Relaxed crystal structures

Mg30CoVO32 (P4/mmm), relaxed in r2SCAN+U:
{"group": "P4/mmm", "cell": {"a": 8.424, "c": 8.42}, "sites": [["Mg", "1a", 0, 0, 0], ["Mg", "1b", 0, 0, 0.5], ["Mg", "2e", 0, 0.5, 0.5], ["Mg", "2f", 0, 0.5, 0], ["Mg", "4j", 0.2502, 0.2502, 0], ["Mg", "4k", 0.2496, 0.2496, 0.5], ["Mg", "8s", 0.25, 0, 0.2499], ["Mg", "8t", 0.2494, 0.5, 0.2493], ["Co", "1c", 0.5, 0.5, 0], ["V", "1d", 0.5, 0.5, 0.5], ["O", "2g", 0, 0, 0.25], ["O", "2h", 0.5, 0.5, 0.2479], ["O", "4i", 0, 0.5, 0.2499], ["O", "4l", 0.2496, 0, 0], ["O", "4m", 0.2495, 0, 0.5], ["O", "4n", 0.246, 0.5, 0], ["O", "4o", 0.2457, 0.5, 0.5], ["O", "8r", 0.2504, 0.2504, 0.25]]}

Ac3CoO6 (Cmc21), relaxed in r2SCAN+U:
{"group": "Cmc2_1", "cell": {"a": 9.746, "b": 12.212, "c": 5.852}, "sites": [["Co", "4a", 0, 0.1862, 0], ["Ac", "4a", 0, 0.3933, 0.4264], ["Ac", "8b", 0.1966, 0.1108, 0.4638], ["O", "4a", 0, 0.0512, 0.1388], ["O", "4a", 0, 0.2143, 0.6921], ["O", "8b", 0.1485, 0.2579, 0.1637], ["O", "8b", 0.1588, 0.4892, 0.6993]]}

Ac3CoO6 (P21/c), relaxed in r2SCAN+U:
{"group": "P2_1/n", "cell": {"a": 5.958, "b": 6.102, "c": 8.785, "beta": 86.81}, "sites": [["Co", "2a", 0, 0, 0], ["Ac", "2d", 0, 0, 0.5], ["Ac", "4e", 0.5211, 0.95, 0.2531], ["O", "4e", 0.1213, 0.0523, 0.2274], ["O", "4e", 0.7407, 0.1828, 0.0587], ["O", "4e", 0.1845, 0.2778, 0.9268]]}

YbCoB5O10 (P21/c), relaxed in r2SCAN+U:
{"group": "P2_1/c", "cell": {"a": 8.485, "b": 7.597, "c": 12.191, "beta": 130.05}, "sites": [["Yb", "4e", 0.058, 0.1864, 0.2462], ["Co", "4e", 0.4681, 0.5977, 0.8683], ["B", "4e", 0.0815, 0.6763, 0.5996], ["B", "4e", 0.1503, 0.604, 0.9866], ["B", "4e", 0.2816, 0.0319, 0.0577], ["B", "4e", 0.3334, 0.5709, 0.2492], ["B", "4e", 0.4736, 0.1877, 0.9097], ["O", "4e", 0.024, 0.7336, 0.973], ["O", "4e", 0.1011, 0.113, 0.9235], ["O", "4e", 0.1143, 0.559, 0.8655], ["O", "4e", 0.1828, 0.6998, 0.2212], ["O", "4e", 0.2323, 0.5321, 0.6485], ["O", "4e", 0.3034, 0.5317, 0.117], ["O", "4e", 0.3093, 0.095, 0.7965], ["O", "4e", 0.3319, 0.6229, 0.5089], ["O", "4e", 0.4178, 0.1527, 0.4283], ["O", "4e", 0.4614, 0.1471, 0.144]]}

Mg30CoMnO32 (P4/mmm), relaxed in r2SCAN+U:
{"group": "P4/mmm", "cell": {"a": 8.432, "c": 8.429}, "sites": [["Mg", "1a", 0, 0, 0], ["Mg", "1b", 0, 0, 0.5], ["Mg", "2e", 0, 0.5, 0.5], ["Mg", "2f", 0, 0.5, 0], ["Mg", "4j", 0.2502, 0.2502, 0], ["Mg", "4k", 0.2491, 0.2491, 0.5], ["Mg", "8s", 0.25, 0, 0.2498], ["Mg", "8t", 0.2489, 0.5, 0.2489], ["Co", "1c", 0.5, 0.5, 0], ["Mn", "1d", 0.5, 0.5, 0.5], ["O", "2g", 0, 0, 0.2499], ["O", "2h", 0.5, 0.5, 0.2461], ["O", "4i", 0, 0.5, 0.2494], ["O", "4l", 0.2495, 0, 0], ["O", "4m", 0.2491, 0, 0.5], ["O", "4n", 0.2459, 0.5, 0], ["O", "4o", 0.2436, 0.5, 0.5], ["O", "8r", 0.2504, 0.2504, 0.25]]}
